Relaxed surfaces of Y3AlS6 (Cmc21)

Miller indices refer to the conventional cell with roughly a = 10.5 Å, b = 13.2 Å, c = 6.4 Å. A slab's termination, or an adsorbate's site, needn't be the most stable one. Unless it was free, the lattice is the bulk crystal's, which may come from another functional.

A (110) slab (6 Al, 36 S and 18 Y atoms), relaxed in r2SCAN+rVV10 with the first 26 atoms held:
60
Lattice="6.419 0 0 0 8.4856 0 0 0 39.4839" pbc="T T F"
S 4.446 1.3 14.746
Y 5.808 7.4 14.896
S 4.664 4.708 15.247
S 1.455 5.572 15.944
Y 2.598 2.88 16.294
S 1.237 0.494 16.444
Al 2.345 7.205 17.261
S 4.577 7.375 17.398
Y 5.808 4.935 17.952
S 4.491 2.57 18.139
S 1.282 3.197 18.645
Y 6.373 0.779 18.923
S 1.237 6.782 19.169
S 4.446 5.293 20.315
Y 3.164 2.81 20.561
S 4.491 0.392 20.839
S 1.282 1.019 21.345
Y 2.598 7.14 21.532
S 1.368 4.7 22.086
Al 5.554 4.869 22.222
S 4.446 3.095 23.04
Y 5.808 0.709 23.19
S 4.664 6.502 23.54
S 1.455 7.366 24.237
Y 2.598 4.674 24.588
S 1.237 2.289 24.738
S 1.403 3.506 7.689
S 1.254 7.179 8.064
Y 2.266 1.079 8.362
Al 2.305 5.304 8.806
S 4.515 5.504 8.911
S 4.487 0.922 9.597
Y 5.859 3.351 9.698
Y 6.266 7.368 10.492
S 1.09 1.356 10.61
S 1.26 5.027 10.835
S 4.428 3.484 12.039
Y 3.153 0.999 12.292
S 4.474 7.11 12.495
S 1.254 7.659 13.032
Y 2.592 5.35 13.231
S 1.369 2.908 13.801
Al 5.554 3.075 13.931
Al 2.344 0.514 25.553
S 4.579 0.68 25.683
Y 5.802 6.724 26.253
S 4.463 4.416 26.452
S 1.265 4.965 26.989
Y 6.362 2.59 27.192
S 1.218 0.105 27.445
S 4.47 7.048 28.649
S 4.3 2.233 28.874
Y 3.057 4.706 28.992
Y 2.65 0.238 29.786
S 1.277 2.667 29.887
S 1.305 6.57 30.573
Al 5.514 6.77 30.678
Y 5.476 2.51 31.122
S 4.463 4.895 31.42
S 4.613 0.083 31.795

A (110) slab (6 Al, 36 S and 18 Y atoms), relaxed in r2SCAN+rVV10 with the first 24 atoms held:
60
Lattice="6.419 0 0 0 8.4856 0 0 0 39.0342" pbc="T T F"
Y 6.373 7.47 14.551
S 1.237 4.987 14.797
S 4.446 3.498 15.944
Y 3.164 1.015 16.189
S 4.491 7.083 16.467
S 1.282 7.71 16.973
Y 2.598 5.345 17.16
S 1.368 2.905 17.714
Al 5.554 3.075 17.851
S 4.446 1.3 18.668
Y 5.808 7.4 18.818
S 4.664 4.708 19.169
S 1.455 5.572 19.866
Y 2.598 2.88 20.216
S 1.237 0.494 20.366
Al 2.345 7.205 21.183
S 4.577 7.375 21.32
Y 5.808 4.935 21.874
S 4.491 2.57 22.061
S 1.282 3.197 22.567
Y 6.373 0.779 22.845
S 1.237 6.782 23.091
S 4.446 5.293 24.237
Y 3.164 2.81 24.483
S 4.234 1.451 7.612
S 4.483 5.373 8.188
Y 3.035 7.55 8.422
S 1.222 5.651 8.505
Y 2.767 3.548 8.939
S 1.269 1.138 9.366
Al 5.44 1.244 9.465
Y 5.869 5.558 10.443
S 4.502 7.983 10.573
S 4.679 2.895 10.86
S 1.481 3.755 11.591
Y 2.57 1.1 11.95
S 1.268 7.171 12.052
Al 2.372 5.398 12.898
S 4.602 5.561 13.013
Y 5.81 3.149 13.581
S 4.479 0.79 13.779
S 1.268 1.396 14.29
S 4.477 0.398 24.744
S 1.27 1.004 25.255
Y 2.601 7.13 25.453
S 1.393 4.719 26.021
Al 5.581 4.882 26.137
S 4.477 3.109 26.982
Y 5.779 0.695 27.085
S 4.691 6.525 27.443
S 1.469 7.385 28.174
S 1.292 2.297 28.462
Y 2.659 4.722 28.591
Al 2.231 0.551 29.57
S 4.478 0.656 29.669
Y 5.976 6.732 30.095
S 4.432 4.629 30.529
Y 6.245 2.73 30.612
S 1.274 4.907 30.846
S 1.024 0.343 31.422
